Relaxed surfaces of PtRh3O8Cs (P63/mmc)

Miller indices refer to the conventional cell with roughly a = 6.2 Å, c = 13.8 Å. A slab's termination, or an adsorbate's site, needn't be the most stable one. Unless it was free, the lattice is the bulk crystal's, which may come from another functional.

A (0001) slab with O added as an adsorbate (4 Cs, 33 O, 4 Pt and 12 Rh atoms), relaxed in RPBE with the first 43 atoms held:
53
Lattice="6.2584 0 0 0 10.8399 0 0 0 31.1209" pbc="T T F"
Cs 3.129 9.028 7.342
O 3.129 7.219 9.644
O 1.555 9.943 9.65
O 4.703 9.943 9.65
O 0 1.793 9.655
O 3.129 1.798 9.723
O 1.571 4.516 9.652
O 4.687 4.516 9.652
O 0 7.235 9.699
Pt 0 0.006 10.637
Rh 3.129 0.009 10.643
Rh 1.561 2.71 10.607
Rh 4.698 2.71 10.607
Rh 0 5.415 10.601
Pt 3.129 5.413 10.621
Rh 1.556 8.125 10.638
Rh 4.703 8.125 10.638
O 0 3.616 11.512
O 3.129 9.026 11.511
O 1.556 0.907 11.611
O 4.703 0.907 11.611
O 3.129 3.616 11.59
O 1.562 6.315 11.597
O 4.696 6.315 11.597
O 0 9.036 11.619
Cs 3.129 1.817 14.31
Cs 0 7.237 14.311
O 1.567 0.895 17.024
O 4.691 0.895 17.024
O 3.129 3.616 17.002
O 1.573 6.327 17.01
O 4.685 6.327 17.01
O 0 9.036 17.031
O 0 3.606 17.11
O 3.129 9.036 17.108
Rh 1.573 2.705 17.983
Rh 4.685 2.705 17.983
Rh 0 5.429 17.978
Pt 3.129 5.426 17.984
Rh 1.569 8.13 18.014
Rh 4.69 8.13 18.014
Pt 0 10.832 18
Rh 3.129 10.835 18.02
O 3.129 1.822 18.929
O 0 1.797 18.98
O 1.584 4.495 18.95
O 4.674 4.495 18.95
O 3.129 7.223 18.969
O 1.573 9.941 18.957
O 4.685 9.941 18.957
O 0 7.712 19.319
O 0 6.399 19.759
Cs 0 3.649 21.322

A (0001) slab with O added as an adsorbate (4 Cs, 33 O, 4 Pt and 12 Rh atoms), relaxed in RPBE with the first 43 atoms held:
53
Lattice="6.2584 0 0 0 10.8399 0 0 0 31.1209" pbc="T T F"
Cs 3.129 9.028 7.342
O 3.129 7.219 9.644
O 1.555 9.943 9.65
O 4.703 9.943 9.65
O 0 1.793 9.655
O 3.129 1.798 9.723
O 1.571 4.516 9.652
O 4.687 4.516 9.652
O 0 7.235 9.699
Pt 0 0.006 10.637
Rh 3.129 0.009 10.643
Rh 1.561 2.71 10.607
Rh 4.698 2.71 10.607
Rh 0 5.415 10.601
Pt 3.129 5.413 10.621
Rh 1.556 8.125 10.638
Rh 4.703 8.125 10.638
O 0 3.616 11.512
O 3.129 9.026 11.511
O 1.556 0.907 11.611
O 4.703 0.907 11.611
O 3.129 3.616 11.59
O 1.562 6.315 11.597
O 4.696 6.315 11.597
O 0 9.036 11.619
Cs 3.129 1.817 14.31
Cs 0 7.237 14.311
O 1.567 0.895 17.024
O 4.691 0.895 17.024
O 3.129 3.616 17.002
O 1.573 6.327 17.01
O 4.685 6.327 17.01
O 0 9.036 17.031
O 0 3.606 17.11
O 3.129 9.036 17.108
Rh 1.573 2.705 17.983
Rh 4.685 2.705 17.983
Rh 0 5.429 17.978
Pt 3.129 5.426 17.984
Rh 1.569 8.13 18.014
Rh 4.69 8.13 18.014
Pt 0 10.832 18
Rh 3.129 10.835 18.02
O 0 7.222 18.908
O 0 1.805 18.976
O 1.558 4.531 18.958
O 4.7 4.531 18.958
O 3.129 7.208 18.968
O 1.549 9.91 18.959
O 4.709 9.91 18.959
O 3.129 2.306 19.317
O 3.129 0.995 19.785
Cs 0 3.537 21.308

A (0001) slab with O added as an adsorbate (4 Cs, 33 O, 4 Pt and 12 Rh atoms), relaxed in RPBE with the first 43 atoms held:
53
Lattice="6.2584 0 0 0 10.8399 0 0 0 31.1209" pbc="T T F"
Cs 3.129 9.028 7.342
O 3.129 7.219 9.644
O 1.555 9.943 9.65
O 4.703 9.943 9.65
O 0 1.793 9.655
O 3.129 1.798 9.723
O 1.571 4.516 9.652
O 4.687 4.516 9.652
O 0 7.235 9.699
Pt 0 0.006 10.637
Rh 3.129 0.009 10.643
Rh 1.561 2.71 10.607
Rh 4.698 2.71 10.607
Rh 0 5.415 10.601
Pt 3.129 5.413 10.621
Rh 1.556 8.125 10.638
Rh 4.703 8.125 10.638
O 0 3.616 11.512
O 3.129 9.026 11.511
O 1.556 0.907 11.611
O 4.703 0.907 11.611
O 3.129 3.616 11.59
O 1.562 6.315 11.597
O 4.696 6.315 11.597
O 0 9.036 11.619
Cs 3.129 1.817 14.31
Cs 0 7.237 14.311
O 1.567 0.895 17.024
O 4.691 0.895 17.024
O 3.129 3.616 17.002
O 1.573 6.327 17.01
O 4.685 6.327 17.01
O 0 9.036 17.031
O 0 3.606 17.11
O 3.129 9.036 17.108
Rh 1.573 2.705 17.983
Rh 4.685 2.705 17.983
Rh 0 5.429 17.978
Pt 3.129 5.426 17.984
Rh 1.569 8.13 18.014
Rh 4.69 8.13 18.014
Pt 0 10.832 18
Rh 3.129 10.835 18.02
O 0 7.218 18.884
O 0 1.802 18.956
O 1.563 4.519 18.952
O 4.695 4.519 18.953
O 3.129 7.212 18.963
O 1.563 9.933 18.961
O 4.695 9.933 18.961
O 3.132 1.849 19.117
O 3.139 1.97 20.489
Cs 6.182 3.244 21.439

A (0001) slab with Cl added as an adsorbate (1 Cl, 4 Cs, 32 O, 4 Pt and 12 Rh atoms), relaxed in RPBE with the first 43 atoms held:
53
Lattice="6.2584 0 0 0 10.8399 0 0 0 31.1209" pbc="T T F"
Cs 3.129 9.028 7.342
O 3.129 7.219 9.644
O 1.555 9.943 9.65
O 4.703 9.943 9.65
O 0 1.793 9.655
O 3.129 1.798 9.723
O 1.571 4.516 9.652
O 4.687 4.516 9.652
O 0 7.235 9.699
Pt 0 0.006 10.637
Rh 3.129 0.009 10.643
Rh 1.561 2.71 10.607
Rh 4.698 2.71 10.607
Rh 0 5.415 10.601
Pt 3.129 5.413 10.621
Rh 1.556 8.125 10.638
Rh 4.703 8.125 10.638
O 0 3.616 11.512
O 3.129 9.026 11.511
O 1.556 0.907 11.611
O 4.703 0.907 11.611
O 3.129 3.616 11.59
O 1.562 6.315 11.597
O 4.696 6.315 11.597
O 0 9.036 11.619
Cs 3.129 1.817 14.31
Cs 0 7.237 14.311
O 1.567 0.895 17.024
O 4.691 0.895 17.024
O 3.129 3.616 17.002
O 1.573 6.327 17.01
O 4.685 6.327 17.01
O 0 9.036 17.031
O 0 3.606 17.11
O 3.129 9.036 17.108
Rh 1.573 2.705 17.983
Rh 4.685 2.705 17.983
Rh 0 5.429 17.978
Pt 3.129 5.426 17.984
Rh 1.569 8.13 18.014
Rh 4.69 8.13 18.014
Pt 0 10.832 18
Rh 3.129 10.835 18.02
O 3.129 1.811 18.882
O 1.566 4.519 18.937
O 4.693 4.519 18.937
O 0 7.221 18.876
O 0 1.805 18.95
O 3.129 7.216 18.953
O 1.559 9.935 18.959
O 4.699 9.935 18.959
Cs 0 3.397 22.204
Cl 3.13 3.316 23.346

A (0001) slab with Cl added as an adsorbate (1 Cl, 4 Cs, 32 O, 4 Pt and 12 Rh atoms), relaxed in RPBE with the first 43 atoms held:
53
Lattice="6.2584 0 0 0 10.8399 0 0 0 31.1209" pbc="T T F"
Cs 3.129 9.028 7.342
O 3.129 7.219 9.644
O 1.555 9.943 9.65
O 4.703 9.943 9.65
O 0 1.793 9.655
O 3.129 1.798 9.723
O 1.571 4.516 9.652
O 4.687 4.516 9.652
O 0 7.235 9.699
Pt 0 0.006 10.637
Rh 3.129 0.009 10.643
Rh 1.561 2.71 10.607
Rh 4.698 2.71 10.607
Rh 0 5.415 10.601
Pt 3.129 5.413 10.621
Rh 1.556 8.125 10.638
Rh 4.703 8.125 10.638
O 0 3.616 11.512
O 3.129 9.026 11.511
O 1.556 0.907 11.611
O 4.703 0.907 11.611
O 3.129 3.616 11.59
O 1.562 6.315 11.597
O 4.696 6.315 11.597
O 0 9.036 11.619
Cs 3.129 1.817 14.31
Cs 0 7.237 14.311
O 1.567 0.895 17.024
O 4.691 0.895 17.024
O 3.129 3.616 17.002
O 1.573 6.327 17.01
O 4.685 6.327 17.01
O 0 9.036 17.031
O 0 3.606 17.11
O 3.129 9.036 17.108
Rh 1.573 2.705 17.983
Rh 4.685 2.705 17.983
Rh 0 5.429 17.978
Pt 3.129 5.426 17.984
Rh 1.569 8.13 18.014
Rh 4.69 8.13 18.014
Pt 0 10.832 18
Rh 3.129 10.835 18.02
O 3.129 1.813 18.899
O 1.568 4.52 18.949
O 4.691 4.52 18.949
O 0 7.219 18.881
O 0 1.805 18.956
O 3.129 7.215 18.956
O 1.56 9.935 18.96
O 4.699 9.935 18.96
Cs 0 3.616 21.826
Cl 0 3.617 25.027

A (0001) slab (4 Cs, 32 O, 4 Pt and 12 Rh atoms), relaxed in RPBE with the first 43 atoms held:
52
Lattice="6.2584 0 0 0 10.8399 0 0 0 31.1209" pbc="T T F"
Cs 3.129 9.028 7.342
O 3.129 7.219 9.644
O 1.555 9.943 9.65
O 4.703 9.943 9.65
O 0 1.793 9.655
O 3.129 1.798 9.723
O 1.571 4.516 9.652
O 4.687 4.516 9.652
O 0 7.235 9.699
Pt 0 0.006 10.637
Rh 3.129 0.009 10.643
Rh 1.561 2.71 10.607
Rh 4.698 2.71 10.607
Rh 0 5.415 10.601
Pt 3.129 5.413 10.621
Rh 1.556 8.125 10.638
Rh 4.703 8.125 10.638
O 0 3.616 11.512
O 3.129 9.026 11.511
O 1.556 0.907 11.611
O 4.703 0.907 11.611
O 3.129 3.616 11.59
O 1.562 6.315 11.597
O 4.696 6.315 11.597
O 0 9.036 11.619
Cs 3.129 1.817 14.31
Cs 0 7.237 14.311
O 1.567 0.895 17.024
O 4.691 0.895 17.024
O 3.129 3.616 17.002
O 1.573 6.327 17.01
O 4.685 6.327 17.01
O 0 9.036 17.031
O 0 3.606 17.11
O 3.129 9.036 17.108
Rh 1.573 2.705 17.983
Rh 4.685 2.705 17.983
Rh 0 5.429 17.978
Pt 3.129 5.426 17.984
Rh 1.569 8.13 18.014
Rh 4.69 8.13 18.014
Pt 0 10.832 18
Rh 3.129 10.835 18.02
O 3.129 1.814 18.924
O 0 7.217 18.9
O 0 1.8 18.978
O 1.574 4.524 18.971
O 4.685 4.523 18.971
O 3.129 7.213 18.965
O 1.559 9.936 18.969
O 4.7 9.936 18.969
Cs 0 3.612 21.279
